Relaxed structures: P-3m1 BaMg2Sb2(0001) on P3221 SiO2(10-10)

4 cells of BaMg2Sb2(0001) on 3 of SiO2(10-10), with [11-20] along [1-210]; the film is strained by +2.1% and −2.4% in the plane and +0.2% along its normal. The learned potential PET-MAD placed the film on the substrate, for up to three pairs of terminations. DFT then relaxed up to 6 Å on each side of the interface, with the rest of the substrate held and the rest of the film rigid, and the same atoms of each slab alone.

The interface (12 Ba, 24 Mg, 90 O, 24 Sb and 45 Si atoms), relaxed in r2SCAN+rVV10:
195
Lattice="4.874 0 0 0 16.1483 0 0 0 57.6" pbc="T T F"
O 4.473 4.505 6.526
O 4.473 9.888 6.526
O 4.473 15.271 6.526
Si 4.843 3.753 7.777
Si 4.843 9.136 7.777
Si 4.843 14.519 7.777
O 4.135 2.419 8.319
O 4.135 7.802 8.319
O 4.135 13.184 8.319
O 1.075 4.196 8.873
O 1.075 9.578 8.873
O 1.075 14.961 8.873
O 2.128 1.178 9.463
O 2.128 6.56 9.463
O 2.128 11.943 9.463
Si 3.595 1.794 9.709
Si 3.595 7.177 9.709
Si 3.595 12.559 9.709
Si 1.16 5.38 9.985
Si 1.16 10.763 9.985
Si 1.16 16.146 9.985
O 4.555 0.599 10.215
O 4.555 5.982 10.215
O 4.555 11.364 10.215
O 3.562 2.972 10.811
O 3.562 8.355 10.811
O 3.562 13.738 10.811
O 1.696 4.76 11.368
O 1.696 10.143 11.368
O 1.696 15.526 11.368
Si 2.619 3.579 11.971
Si 2.619 8.961 11.971
Si 2.619 14.344 11.971
O 1.676 2.396 12.536
O 1.676 7.778 12.536
O 1.676 13.161 12.536
O 3.544 4.193 13.136
O 3.544 9.575 13.136
O 3.544 14.958 13.136
O 4.529 1.19 13.704
O 4.529 6.573 13.704
O 4.529 11.956 13.704
Si 1.132 1.794 13.93
Si 1.132 7.177 13.93
Si 1.132 12.56 13.93
Si 3.569 0 14.23
Si 3.569 5.383 14.23
Si 3.569 10.765 14.23
O 2.092 0.604 14.456
O 2.092 5.987 14.456
O 2.092 11.37 14.456
O 1.107 2.984 15.024
O 1.107 8.367 15.024
O 1.107 13.75 15.024
O 4.112 4.779 15.623
O 4.112 10.161 15.623
O 4.112 15.544 15.623
Si 0.173 3.588 16.191
Si 0.173 8.971 16.191
Si 0.173 14.354 16.191
O 4.112 2.398 16.759
O 4.112 7.781 16.759
O 4.112 13.164 16.759
O 1.107 4.193 17.357
O 1.107 9.575 17.357
O 1.107 14.958 17.357
O 2.092 1.19 17.925
O 2.092 6.573 17.925
O 2.092 11.956 17.925
Si 3.569 1.794 18.151
Si 3.569 7.177 18.151
Si 3.569 12.56 18.151
Si 1.132 0 18.451
Si 1.132 5.383 18.451
Si 1.132 10.765 18.451
O 4.529 0.604 18.677
O 4.529 5.987 18.677
O 4.529 11.37 18.677
O 3.544 2.984 19.246
O 3.544 8.367 19.246
O 3.544 13.75 19.246
O 1.675 4.779 19.843
O 1.675 10.161 19.843
O 1.675 15.544 19.843
Si 2.61 3.588 20.412
Si 2.61 8.971 20.412
Si 2.61 14.354 20.412
O 1.675 2.398 20.98
O 1.675 7.781 20.98
O 1.675 13.164 20.98
O 3.544 4.193 21.578
O 3.544 9.575 21.578
O 3.544 14.958 21.578
O 4.529 1.19 22.146
O 4.529 6.573 22.146
O 4.529 11.956 22.146
Si 1.132 1.794 22.372
Si 1.132 7.177 22.372
Si 1.132 12.56 22.372
Si 3.569 0.005 22.655
Si 3.566 5.391 22.663
Si 3.575 10.758 22.679
O 2.092 0.602 22.891
O 2.084 5.975 22.881
O 2.095 11.363 22.888
O 1.04 2.94 23.521
O 1.118 8.335 23.515
O 1.123 13.746 23.476
O 4.132 4.813 24.05
O 4.128 15.53 24.027
O 4.122 10.116 24.056
Si 4.861 3.499 24.619
Si 0.092 14.271 24.592
Si 0.141 8.912 24.673
O 3.726 2.348 24.872
O 3.959 13.079 24.99
O 4.073 7.691 25.176
O 0.984 9.501 25.949
O 1.778 12.01 25.946
O 0.899 14.849 25.897
O 1.467 1.247 26.03
O 0.767 3.949 25.972
Si 3.023 1.752 26.204
O 2.65 5.727 26.351
Si 3.278 12.526 26.359
O 3.799 0.301 26.553
Si 3.689 6.963 26.579
Si 0.562 0.071 26.702
Si 0.907 10.922 26.783
O 4.128 11.147 26.77
Si 1.31 5.076 27.011
O 0.216 6.301 27.168
O 3.264 2.697 27.419
O 3.379 13.555 27.537
O 3.011 8.024 27.574
Mg 3.065 15.254 28.13
Mg 3.678 9.742 28.437
Mg 4.272 2.915 28.961
Mg 1.832 7.349 29.09
Sb 1.442 11.261 29.244
Sb 0.634 16.113 29.283
Sb 1.735 4.388 29.522
Sb 4.295 7.991 30.46
Ba 4.119 13.038 31.181
Ba 4.218 5.277 32.004
Ba 1.89 1.329 32.067
Ba 1.854 9.361 32.108
Sb 4.288 2.588 34.099
Sb 1.851 6.625 34.099
Sb 4.288 10.662 34.099
Sb 1.851 14.699 34.099
Mg 1.85 3.906 34.98
Mg 4.287 7.944 34.98
Mg 1.85 11.981 34.98
Mg 4.287 16.018 34.98
Mg 4.289 2.615 36.995
Mg 1.852 6.652 36.995
Mg 4.289 10.69 36.995
Mg 1.852 14.727 36.995
Sb 1.849 3.936 37.876
Sb 4.286 7.973 37.876
Sb 1.849 12.01 37.876
Sb 4.286 16.047 37.876
Ba 1.85 1.242 40.072
Ba 4.287 5.279 40.072
Ba 1.85 9.317 40.072
Ba 4.287 13.354 40.072
Sb 4.288 2.588 42.266
Sb 1.851 6.625 42.266
Sb 4.288 10.662 42.266
Sb 1.851 14.699 42.266
Mg 1.85 3.906 43.148
Mg 4.287 7.944 43.148
Mg 1.85 11.981 43.148
Mg 4.287 16.018 43.148
Mg 4.289 2.615 45.163
Mg 1.852 6.652 45.163
Mg 4.289 10.69 45.163
Mg 1.852 14.727 45.163
Sb 1.849 3.936 46.044
Sb 4.286 7.973 46.044
Sb 1.849 12.01 46.044
Sb 4.286 16.047 46.044
Ba 1.851 1.218 48.232
Ba 4.288 5.255 48.232
Ba 1.851 9.292 48.232
Ba 4.288 13.329 48.232
Sb 4.285 2.558 50.542
Sb 1.848 6.595 50.542
Sb 4.285 10.632 50.542
Sb 1.848 14.669 50.542
Mg 1.845 3.872 51.08
Mg 4.282 7.909 51.08
Mg 1.845 11.946 51.08
Mg 4.282 15.983 51.08

The strained slab of P-3m1 BaMg2Sb2(0001) alone (12 Ba, 24 Mg and 24 Sb atoms), relaxed in r2SCAN+rVV10:
60
Lattice="4.874 0 0 0 16.1483 0 0 0 35.84" pbc="T T F"
Mg 0.015 3.181 6.908
Mg 2.454 7.219 6.909
Mg 0.015 11.255 6.908
Mg 2.452 15.293 6.908
Sb 0.017 0.455 7.456
Sb 2.454 4.493 7.456
Sb 0.018 8.529 7.457
Sb 2.454 12.567 7.456
Ba 2.455 1.797 9.764
Ba 0.019 5.833 9.764
Ba 2.453 9.871 9.764
Ba 0.018 13.908 9.763
Sb 0.019 3.11 11.95
Sb 2.456 7.147 11.95
Sb 0.019 11.184 11.95
Sb 2.456 15.221 11.95
Mg 0.019 0.392 12.832
Mg 2.456 4.429 12.832
Mg 0.019 8.466 12.832
Mg 2.456 12.503 12.832
Mg 0.02 3.138 14.846
Mg 2.457 7.175 14.846
Mg 0.02 11.212 14.846
Mg 2.457 15.249 14.846
Sb 0.017 0.421 15.728
Sb 2.454 4.458 15.728
Sb 0.017 8.495 15.728
Sb 2.454 12.532 15.728
Ba 2.455 1.765 17.923
Ba 0.018 5.802 17.923
Ba 2.455 9.839 17.923
Ba 0.018 13.876 17.923
Sb 0.019 3.11 20.118
Sb 2.456 7.147 20.118
Sb 0.019 11.184 20.118
Sb 2.456 15.221 20.118
Mg 0.019 0.392 21
Mg 2.456 4.429 21
Mg 0.019 8.466 21
Mg 2.456 12.503 21
Mg 0.02 3.138 23.014
Mg 2.457 7.175 23.014
Mg 0.02 11.212 23.014
Mg 2.457 15.249 23.014
Sb 0.017 0.421 23.895
Sb 2.454 4.458 23.895
Sb 0.017 8.495 23.895
Sb 2.454 12.532 23.895
Ba 2.456 1.74 26.084
Ba 0.019 5.777 26.084
Ba 2.456 9.815 26.084
Ba 0.019 13.852 26.084
Sb 0.016 3.08 28.394
Sb 2.453 7.117 28.394
Sb 0.016 11.154 28.394
Sb 2.453 15.191 28.394
Mg 0.014 0.357 28.932
Mg 2.451 4.394 28.932
Mg 0.014 8.431 28.932
Mg 2.451 12.468 28.932

The interface (12 Ba, 24 Mg, 90 O, 24 Sb and 45 Si atoms), relaxed in r2SCAN+rVV10:
195
Lattice="4.874 0 0 0 16.1483 0 0 0 57.6" pbc="T T F"
O 0.984 3.945 6.957
O 0.984 9.328 6.957
O 0.984 14.711 6.957
O 2.753 0.761 7.196
O 2.753 6.143 7.196
O 2.753 11.526 7.196
Si 1.468 5.165 7.747
Si 1.468 10.547 7.747
Si 1.468 15.93 7.747
Si 3.839 1.584 7.964
Si 3.839 6.967 7.964
Si 3.839 12.349 7.964
O 0.406 1.032 8.053
O 0.406 6.415 8.053
O 0.406 11.797 8.053
O 3.558 2.802 8.909
O 3.558 8.185 8.909
O 3.558 13.568 8.909
O 1.97 4.863 9.311
O 1.97 10.246 9.311
O 1.97 15.629 9.311
Si 2.636 3.586 10.006
Si 2.636 8.969 10.006
Si 2.636 14.352 10.006
O 1.626 2.469 10.581
O 1.626 7.852 10.581
O 1.626 13.235 10.581
O 3.572 4.16 11.192
O 3.572 9.543 11.192
O 3.572 14.926 11.192
O 4.532 1.18 11.716
O 4.532 6.563 11.716
O 4.532 11.946 11.716
Si 1.129 1.802 11.961
Si 1.129 7.185 11.961
Si 1.129 12.568 11.961
Si 3.569 0 12.261
Si 3.569 5.383 12.261
Si 3.569 10.765 12.261
O 2.092 0.604 12.487
O 2.092 5.987 12.487
O 2.092 11.37 12.487
O 1.107 2.984 13.056
O 1.107 8.367 13.056
O 1.107 13.75 13.056
O 4.112 4.779 13.654
O 4.112 10.161 13.654
O 4.112 15.544 13.654
Si 0.173 3.588 14.222
Si 0.173 8.971 14.222
Si 0.173 14.354 14.222
O 4.112 2.398 14.79
O 4.112 7.781 14.79
O 4.112 13.164 14.79
O 1.107 4.193 15.388
O 1.107 9.575 15.388
O 1.107 14.958 15.388
O 2.092 1.19 15.956
O 2.092 6.573 15.956
O 2.092 11.956 15.956
Si 3.569 1.794 16.182
Si 3.569 7.177 16.182
Si 3.569 12.56 16.182
Si 1.132 0 16.482
Si 1.132 5.383 16.482
Si 1.132 10.765 16.482
O 4.529 0.604 16.708
O 4.529 5.987 16.708
O 4.529 11.37 16.708
O 3.544 2.984 17.277
O 3.544 8.367 17.277
O 3.544 13.75 17.277
O 1.675 4.779 17.875
O 1.675 10.161 17.875
O 1.675 15.544 17.875
Si 2.61 3.588 18.443
Si 2.61 8.971 18.443
Si 2.61 14.354 18.443
O 1.675 2.398 19.011
O 1.675 7.781 19.011
O 1.675 13.164 19.011
O 3.544 4.193 19.609
O 3.544 9.575 19.609
O 3.544 14.958 19.609
O 4.529 1.19 20.177
O 4.529 6.573 20.177
O 4.529 11.956 20.177
Si 1.132 1.794 20.403
Si 1.132 7.177 20.403
Si 1.132 12.56 20.403
Si 3.569 0 20.703
Si 3.569 5.383 20.703
Si 3.569 10.765 20.703
O 2.092 0.604 20.929
O 2.092 5.987 20.929
O 2.092 11.37 20.929
O 1.107 2.984 21.498
O 1.107 8.367 21.498
O 1.107 13.75 21.498
O 4.12 4.788 22.094
O 4.122 10.152 22.095
O 4.093 15.529 22.092
Si 0.147 3.568 22.649
Si 0.11 8.899 22.645
Si 0.177 14.365 22.671
O 4.024 7.699 23.135
O 4.058 2.388 23.177
O 4.159 13.142 23.241
O 1.061 15.031 23.847
O 1.058 4.119 23.857
O 0.97 9.367 23.927
O 2.227 11.608 24.142
O 2.113 6.442 24.339
O 2.044 1.295 24.407
Si 3.527 1.898 24.623
Si 3.534 7.153 24.579
Si 3.54 12.457 24.559
Si 1.085 0.101 24.921
Si 1.105 5.331 24.908
Si 1.161 10.65 24.864
O 4.475 0.697 25.166
O 4.546 6.026 25.162
O 4.642 11.417 25.188
O 3.563 3.176 25.632
O 3.422 8.395 25.609
O 3.091 13.557 25.618
O 1.661 15.667 26.324
O 1.579 4.745 26.367
O 1.687 10.199 26.365
Si 2.466 8.765 26.899
Si 2.235 14.157 26.91
Si 2.659 3.56 26.962
O 0.868 13.27 27.123
O 1.391 7.644 27.158
O 1.9 2.286 27.477
Mg 0.734 11.407 27.774
Mg 1.052 5.978 27.941
Mg 2.314 0.546 28.107
Mg 4.413 14.125 28.304
Sb 3.548 4.822 29.026
Sb 3.93 9.276 28.968
Sb 2.954 11.927 29.501
Sb 0.018 0.223 29.718
Ba 0.953 2.993 31.164
Ba 2.884 6.939 31.645
Ba 0.491 10.947 31.691
Ba 2.654 14.954 31.656
Sb 2.838 1.527 33.778
Sb 0.401 5.564 33.778
Sb 2.838 9.601 33.778
Sb 0.401 13.639 33.778
Mg 0.4 0.209 34.66
Mg 2.837 4.246 34.66
Mg 0.4 8.283 34.66
Mg 2.837 12.32 34.66
Mg 2.838 1.5 36.674
Mg 0.402 5.537 36.674
Mg 2.838 9.574 36.674
Mg 0.402 13.611 36.674
Sb 0.399 0.179 37.555
Sb 2.836 4.216 37.555
Sb 0.399 8.254 37.555
Sb 2.836 12.291 37.555
Ba 0.4 2.873 39.751
Ba 2.837 6.91 39.751
Ba 0.4 10.947 39.751
Ba 2.837 14.984 39.751
Sb 2.838 1.527 41.946
Sb 0.401 5.564 41.946
Sb 2.838 9.601 41.946
Sb 0.401 13.639 41.946
Mg 0.4 0.209 42.828
Mg 2.837 4.246 42.828
Mg 0.4 8.283 42.828
Mg 2.837 12.32 42.828
Mg 2.838 1.5 44.842
Mg 0.402 5.537 44.842
Mg 2.838 9.574 44.842
Mg 0.402 13.611 44.842
Sb 0.399 0.179 45.723
Sb 2.836 4.216 45.723
Sb 0.399 8.254 45.723
Sb 2.836 12.291 45.723
Ba 0.401 2.897 47.911
Ba 2.838 6.934 47.911
Ba 0.401 10.971 47.911
Ba 2.838 15.008 47.911
Sb 2.835 1.557 50.221
Sb 0.398 5.594 50.221
Sb 2.835 9.631 50.221
Sb 0.398 13.668 50.221
Mg 0.395 0.243 50.76
Mg 2.832 4.28 50.76
Mg 0.395 8.317 50.76
Mg 2.832 12.354 50.76
